Relaxed crystal structures

Ir2BrCl5 (Cm), relaxed in r2SCAN:
{"group": "Cm", "cell": {"a": 6.089, "b": 10.674, "c": 6.26, "beta": 107.68}, "sites": [["Ir", "4b", 0, 0.1678, 0], ["Br", "2a", 0.2321, 0, 0.2379], ["Cl", "2a", 0.7897, 0, 0.7864], ["Cl", "4b", 0.2421, 0.3244, 0.2145], ["Cl", "4b", 0.7523, 0.3215, 0.7795]]}
